Relaxed structures: P2/c ScTaO4(110) on F-43m CdSe(110)

2 cells of ScTaO4(110) on 3 of CdSe(110), with [1-10] along [1-1-2]; the film is strained by +3.8% and +0.4% in the plane and −1.7% along its normal. The learned potential PET-MAD placed the film on the substrate, for up to three pairs of terminations. DFT then relaxed up to 6 Å on each side of the interface, with the rest of the substrate held and the rest of the film rigid, and the same atoms of each slab alone.

The strained slab of P2/c ScTaO4(110) alone (80 O, 20 Sc and 20 Ta atoms), relaxed in r2SCAN+rVV10:
120
Lattice="4.3211 6.1109 0 -8.6421 6.1109 0 0 0 32" pbc="T T F"
O -0.288 6.117 7.016
O -4.609 9.173 7.016
O -3.003 3.108 7.091
O -7.324 6.164 7.091
Sc -1.708 4.686 7.651
Ta 0.739 7.534 7.746
Sc -6.029 7.742 7.65
Ta -3.582 10.59 7.746
O 2.359 6.846 8.201
O -1.962 9.901 8.201
O 1.465 3.069 8.285
O -2.856 6.124 8.285
O -0.193 7.831 9.349
O -4.514 10.886 9.349
O -1.005 3.816 9.366
O -5.326 6.871 9.366
Ta 0.919 3.502 10.011
Sc 3.107 6.489 10.022
Ta -3.402 6.558 10.011
Sc -1.214 9.545 10.022
O 0.609 1.359 10.235
O -3.712 4.414 10.235
O 1.25 5.355 10.224
O -3.071 8.41 10.224
O -2.396 1.891 10.997
O -6.717 4.947 10.997
O -1.795 5.914 10.986
O -6.116 8.969 10.986
Ta -2.112 3.748 11.177
Ta -6.433 6.803 11.177
Sc 0.076 6.809 11.228
Sc -4.245 9.864 11.228
O -0.205 3.536 11.774
O -4.526 6.592 11.774
O 3.482 5.552 11.891
O -0.839 8.607 11.891
O -2.775 4.102 12.921
O -7.096 7.158 12.921
O 0.877 6.141 13.021
O -3.444 9.196 13.021
Sc 0.633 2.872 13.583
Sc -3.688 5.927 13.583
Ta 2.806 5.965 13.612
Ta -1.515 9.02 13.612
O -1.199 1.714 13.781
O 2.498 3.813 13.8
O -5.52 4.77 13.781
O -1.824 6.869 13.8
O -0.559 4.34 14.613
O -4.88 7.396 14.613
O 0.066 8.349 14.596
O -4.255 11.405 14.596
Sc -2.393 3.182 14.814
Sc -6.714 6.238 14.814
Ta -0.245 6.202 14.786
Ta -4.566 9.257 14.786
O 1.685 6.025 15.375
O -2.636 9.08 15.375
O 1.013 1.951 15.476
O -3.308 5.006 15.476
O -0.912 6.609 16.524
O -5.233 9.665 16.524
O -1.581 2.537 16.624
O -5.902 5.592 16.624
Ta 0.348 2.361 17.215
Ta -3.973 5.416 17.215
Sc 2.496 5.379 17.186
Sc -1.825 8.434 17.186
O 0.039 0.209 17.403
O -4.282 3.265 17.403
O 0.664 4.221 17.384
O -3.657 7.277 17.384
O -2.393 4.745 18.198
O 1.304 6.847 18.216
O -6.714 7.801 18.198
O -3.017 9.903 18.216
Ta -2.704 2.598 18.389
Ta -7.025 5.653 18.389
Sc -0.53 5.689 18.417
Sc -4.851 8.745 18.417
O -0.773 2.421 18.977
O -5.094 5.476 18.977
O 2.876 4.458 19.079
O -1.445 7.513 19.079
O -3.38 3.013 20.108
O -7.701 6.069 20.108
O 0.307 5.024 20.228
O -4.014 8.08 20.228
Sc 0.032 1.755 20.772
Sc -4.289 4.81 20.772
Ta 2.216 4.82 20.824
Ta -2.105 7.876 20.824
O -2.418 5.708 21.014
O 2.504 6.676 21.007
O -6.739 8.764 21.014
O -1.817 9.732 21.007
O -1.143 3.202 21.782
O -5.464 6.258 21.782
O -0.506 7.206 21.767
O -4.827 10.262 21.767
Ta -0.818 5.056 21.992
Ta -5.139 8.111 21.992
Sc 1.314 8.184 21.981
Sc -3.007 11.24 21.981
O 0.304 0.732 22.649
O -4.017 3.788 22.649
O 1.108 4.754 22.633
O -3.213 7.809 22.633
O -1.362 5.492 23.714
O -5.683 8.547 23.714
O -2.264 1.728 23.808
O -6.585 4.784 23.808
Ta -0.643 1.033 24.248
Ta -4.964 4.088 24.248
Sc 1.807 3.877 24.34
Sc -2.514 6.933 24.34
O 3.099 5.46 24.91
O -1.222 8.515 24.91
O 0.385 2.449 24.981
O -3.936 5.505 24.981
